Relaxed structures: C2/c NdNbO4(010) on Fd-3m C(111)

2 cells of NdNbO4(010) on 10 of C(111), with [001] along [10-1]; the film is strained by +1.3% and −3.6% in the plane and +0.4% along its normal. The learned potential PET-MAD placed the film on the substrate, for up to three pairs of terminations. DFT then relaxed up to 6 Å on each side of the interface, with the rest of the substrate held and the rest of the film rigid, and the same atoms of each slab alone.

The interface (140 C, 10 H, 16 Nb, 16 Nd and 64 O atoms), relaxed in r2SCAN+rVV10:
246
Lattice="-5.0329 0 0 -1.2582 -10.8966 0 0 0 50.4" pbc="T T F"
H -5.031 -10.17 6.58
H -2.515 -10.17 6.58
H -3.773 -7.991 6.58
H -1.257 -7.991 6.58
H -5.031 -5.812 6.58
H -2.515 -5.812 6.58
H -3.773 -3.632 6.58
H -1.257 -3.632 6.58
H -5.031 -1.453 6.58
H -2.515 -1.453 6.58
C -5.032 -10.171 7.68
C -2.516 -10.171 7.68
C -3.774 -7.991 7.68
C -1.258 -7.991 7.68
C -5.032 -5.812 7.68
C -2.516 -5.812 7.68
C -3.774 -3.633 7.68
C -1.258 -3.633 7.68
C -5.032 -1.453 7.68
C -2.516 -1.453 7.68
C -3.774 -9.444 8.164
C -1.258 -9.444 8.164
C -5.032 -7.265 8.164
C -2.516 -7.265 8.164
C -3.774 -5.086 8.164
C -1.258 -5.086 8.164
C -5.032 -2.906 8.164
C -2.516 -2.906 8.164
C -3.774 -0.727 8.164
C -1.258 -0.727 8.164
C -3.775 -9.444 9.706
C -1.258 -9.444 9.706
C -5.033 -7.265 9.706
C -2.516 -7.265 9.706
C -3.775 -5.085 9.706
C -1.258 -5.085 9.706
C -5.033 -2.906 9.706
C -2.516 -2.906 9.706
C -3.775 -0.727 9.706
C -1.258 -0.727 9.706
C -5.033 -8.718 10.219
C -2.516 -8.718 10.219
C -3.774 -6.538 10.219
C -1.258 -6.538 10.219
C -5.033 -4.359 10.219
C -2.516 -4.359 10.219
C -3.774 -2.18 10.219
C -1.258 -2.18 10.219
C -2.516 0 10.219
C 0 0 10.219
C -5.033 -8.717 11.756
C -2.517 -8.717 11.756
C -3.775 -6.538 11.756
C -1.258 -6.538 11.756
C -5.033 -4.359 11.756
C -2.517 -4.359 11.756
C -3.775 -2.179 11.756
C -1.258 -2.179 11.756
C -2.517 0 11.756
C 0 0 11.756
C -5.033 -10.17 12.27
C -2.517 -10.17 12.27
C -3.775 -7.991 12.27
C -1.258 -7.991 12.27
C -5.033 -5.811 12.27
C -2.517 -5.811 12.27
C -3.775 -3.632 12.27
C -1.258 -3.632 12.27
C -5.033 -1.453 12.27
C -2.517 -1.453 12.27
C -5.033 -10.17 13.811
C -2.517 -10.17 13.811
C -3.775 -7.991 13.811
C -1.258 -7.991 13.811
C -5.033 -5.811 13.811
C -2.517 -5.811 13.811
C -3.775 -3.632 13.811
C -1.258 -3.632 13.811
C -5.033 -1.453 13.811
C -2.517 -1.453 13.811
C -3.775 -9.444 14.324
C -1.258 -9.444 14.324
C -5.033 -7.264 14.324
C -2.517 -7.264 14.324
C -3.775 -5.085 14.324
C -1.258 -5.085 14.324
C -5.033 -2.906 14.324
C -2.517 -2.906 14.324
C -3.775 -0.726 14.324
C -1.258 -0.726 14.324
C -3.775 -9.444 15.865
C -1.258 -9.444 15.865
C -5.033 -7.264 15.865
C -2.517 -7.264 15.865
C -3.775 -5.085 15.865
C -1.258 -5.085 15.865
C -5.033 -2.906 15.865
C -2.517 -2.906 15.865
C -3.775 -0.726 15.865
C -1.258 -0.726 15.865
C -5.033 -8.717 16.379
C -2.517 -8.717 16.379
C -3.775 -6.538 16.379
C -1.258 -6.538 16.379
C -5.033 -4.359 16.379
C -2.517 -4.359 16.379
C -3.775 -2.179 16.379
C -1.258 -2.179 16.379
C -2.517 0 16.379
C 0 0 16.379
C -1.26 -10.894 17.924
C -5.027 -8.721 17.927
C -2.516 -8.717 17.923
C -3.769 -6.534 17.912
C -1.251 -6.531 17.931
C -5.035 -4.356 17.925
C -2.52 -4.359 17.915
C -3.778 -2.181 17.934
C -1.261 -2.182 17.937
C -2.519 -0.005 17.93
C -5.03 -10.175 18.432
C -2.525 -10.167 18.431
C -3.768 -7.986 18.407
C -1.253 -7.99 18.386
C -5.018 -5.8 18.427
C -2.512 -5.806 18.422
C -3.776 -3.64 18.439
C -1.273 -3.641 18.446
C -5.036 -1.445 18.441
C -2.52 -1.462 18.454
C -5.049 -10.172 20.009
C -2.517 -10.145 20.002
C -3.767 -7.974 19.965
C -4.999 -5.817 20.005
C -2.508 -5.827 19.974
C -3.796 -3.647 19.995
C -1.264 -3.643 20.022
C -5.029 -1.452 20.007
C -2.543 -1.452 20.041
C -1.261 -7.992 20.062
C -1.257 -9.432 20.418
C -5.022 -7.261 20.355
C -2.511 -7.261 20.416
C -3.799 -9.409 20.469
C -3.732 -5.089 20.538
C -1.241 -5.127 20.473
C -5.051 -2.913 20.468
C -2.561 -2.945 20.525
C -3.776 -0.715 20.529
C -1.267 -0.711 20.471
O -3.9 -9.246 21.881
O -1.237 -5.319 21.895
O -1.262 -0.651 21.902
O -2.698 -3.067 21.972
Nd -5.832 -7.822 22.605
Nd -5.014 -2.403 22.809
Nb -2.854 -4.975 22.961
Nb -3.566 -10.629 23.227
O -4.111 -6.334 23.565
O -2.225 -9.326 23.9
O -1.483 -3.784 24.035
O -3.609 -0.926 23.979
O -1.659 -6.334 24.374
O -4.002 -3.93 24.379
O -4.781 -9.303 24.456
O -1.088 -0.874 24.549
Nb -5.444 -5.091 25.188
Nb -6.066 -10.526 25.317
Nd -3.213 -7.81 25.586
Nd -2.57 -2.417 25.691
O -4.225 -5.877 26.39
O -2.151 -9.706 26.547
O -1.452 -4.353 26.55
O -3.67 -0.441 26.551
O -4.653 -8.644 27.417
O -1.771 -7.015 27.416
O -4.024 -3.196 27.417
O -1.142 -1.566 27.416
Nd -3.528 -10.554 28.32
Nd -2.898 -5.106 28.32
Nb -5.729 -7.83 28.67
Nb -5.1 -2.381 28.67
O -1.914 -9.072 29.465
O -4.512 -6.588 29.466
O -1.285 -3.624 29.465
O -3.883 -1.139 29.466
O -4.43 -9.073 30.147
O -1.996 -6.587 30.146
O -3.801 -3.625 30.147
O -1.367 -1.138 30.146
Nb -3.213 -7.83 30.941
Nb -2.584 -2.382 30.941
Nd -6.043 -10.555 31.292
Nd -5.414 -5.106 31.292
O -2.138 -8.647 32.195
O -4.284 -7.013 32.198
O -1.509 -3.198 32.195
O -3.655 -1.565 32.198
O -4.602 -9.739 33.082
O -1.822 -5.92 33.083
O -3.973 -4.29 33.082
O -1.193 -0.471 33.083
Nd -5.729 -7.83 33.986
Nd -5.1 -2.382 33.986
Nb -3.528 -10.554 34.336
Nb -2.898 -5.106 34.336
O -2.31 -9.312 35.133
O -4.116 -6.348 35.131
O -1.681 -3.864 35.133
O -3.486 -0.9 35.131
O -4.827 -9.311 35.812
O -1.599 -6.349 35.814
O -4.198 -3.863 35.812
O -0.97 -0.901 35.814
Nb -6.044 -10.554 36.608
Nb -5.415 -5.106 36.608
Nd -3.212 -7.831 36.958
Nd -2.583 -2.382 36.958
O -2.083 -9.737 37.864
O -4.34 -5.922 37.861
O -1.453 -4.289 37.864
O -3.711 -0.474 37.861
O -4.603 -8.625 38.891
O -1.826 -7.033 38.892
O -3.974 -3.177 38.891
O -1.197 -1.584 38.892
Nd -3.525 -10.551 39.735
Nd -2.896 -5.103 39.735
Nb -5.729 -7.827 40.125
Nb -5.1 -2.379 40.125
O -1.924 -9.124 40.865
O -4.5 -6.53 40.864
O -1.295 -3.676 40.865
O -3.871 -1.082 40.864
O -4.5 -9.06 41.665
O -1.922 -6.595 41.666
O -3.871 -3.612 41.665
O -1.293 -1.146 41.666
Nb -3.214 -7.825 42.435
Nb -2.585 -2.377 42.435
Nd -6.045 -10.55 42.733
Nd -5.416 -5.102 42.733
O -2.339 -8.895 43.625
O -4.087 -6.753 43.625
O -1.71 -3.447 43.625
O -3.458 -1.305 43.625

The strained slab of C2/c NdNbO4(010) alone (16 Nb, 16 Nd and 64 O atoms), relaxed in r2SCAN+rVV10:
96
Lattice="-5.0329 0 0 -1.2582 -10.8966 0 0 0 35.84" pbc="T T F"
O -4.287 -9.366 7.054
O -1.86 -6.076 7.054
O -3.659 -3.918 7.054
O -1.231 -0.628 7.054
Nd -5.591 -7.721 7.987
Nd -4.962 -2.273 7.987
Nb -3.389 -10.445 8.209
Nb -2.76 -4.997 8.209
O -2.094 -9.186 8.98
O -4.054 -6.258 8.979
O -1.465 -3.738 8.98
O -3.425 -0.809 8.979
O -4.669 -9.146 9.798
O -1.48 -6.298 9.798
O -4.04 -3.698 9.798
O -0.851 -0.85 9.798
Nb -5.905 -10.447 10.53
Nb -5.276 -4.998 10.53
Nd -3.074 -7.723 10.881
Nd -2.445 -2.275 10.881
O -2.014 -9.636 11.742
O -4.134 -5.81 11.742
O -1.385 -4.188 11.742
O -3.505 -0.361 11.742
O -4.515 -8.537 12.697
O -1.632 -6.908 12.696
O -3.886 -3.089 12.697
O -1.003 -1.46 12.696
Nd -3.389 -10.448 13.6
Nd -2.76 -5 13.6
Nb -5.591 -7.723 13.95
Nb -4.962 -2.275 13.95
O -1.775 -8.966 14.745
O -4.373 -6.481 14.747
O -1.146 -3.518 14.745
O -3.744 -1.033 14.747
O -4.291 -8.967 15.428
O -1.858 -6.48 15.426
O -3.662 -3.518 15.428
O -1.228 -1.032 15.426
Nb -3.074 -7.724 16.222
Nb -2.445 -2.275 16.222
Nd -5.905 -10.448 16.572
Nd -5.276 -5 16.572
O -1.999 -8.54 17.475
O -4.146 -6.907 17.478
O -1.37 -3.092 17.475
O -3.517 -1.458 17.478
O -4.463 -9.632 18.363
O -1.684 -5.813 18.363
O -3.834 -4.184 18.363
O -1.055 -0.365 18.363
Nd -5.591 -7.724 19.267
Nd -4.962 -2.275 19.267
Nb -3.389 -10.447 19.617
Nb -2.76 -4.999 19.617
O -2.171 -9.206 20.413
O -3.977 -6.242 20.412
O -1.542 -3.757 20.413
O -3.348 -0.793 20.412
O -4.689 -9.204 21.093
O -1.46 -6.243 21.094
O -4.059 -3.756 21.093
O -0.831 -0.794 21.094
Nb -5.905 -10.448 21.888
Nb -5.276 -5 21.888
Nd -3.074 -7.724 22.238
Nd -2.445 -2.276 22.238
O -1.944 -9.631 23.144
O -4.201 -5.816 23.141
O -1.315 -4.183 23.144
O -3.572 -0.368 23.141
O -4.464 -8.519 24.171
O -1.687 -6.926 24.172
O -3.835 -3.07 24.171
O -1.058 -1.478 24.172
Nd -3.387 -10.444 25.015
Nd -2.758 -4.996 25.015
Nb -5.59 -7.721 25.405
Nb -4.961 -2.273 25.405
O -1.785 -9.018 26.146
O -4.362 -6.424 26.144
O -1.156 -3.569 26.146
O -3.732 -0.976 26.144
O -4.361 -8.954 26.945
O -1.784 -6.488 26.946
O -3.732 -3.506 26.945
O -1.154 -1.04 26.946
Nb -3.075 -7.719 27.716
Nb -2.446 -2.27 27.716
Nd -5.906 -10.444 28.013
Nd -5.277 -4.996 28.013
O -2.2 -8.789 28.905
O -3.949 -6.647 28.905
O -1.571 -3.34 28.905
O -3.319 -1.198 28.905
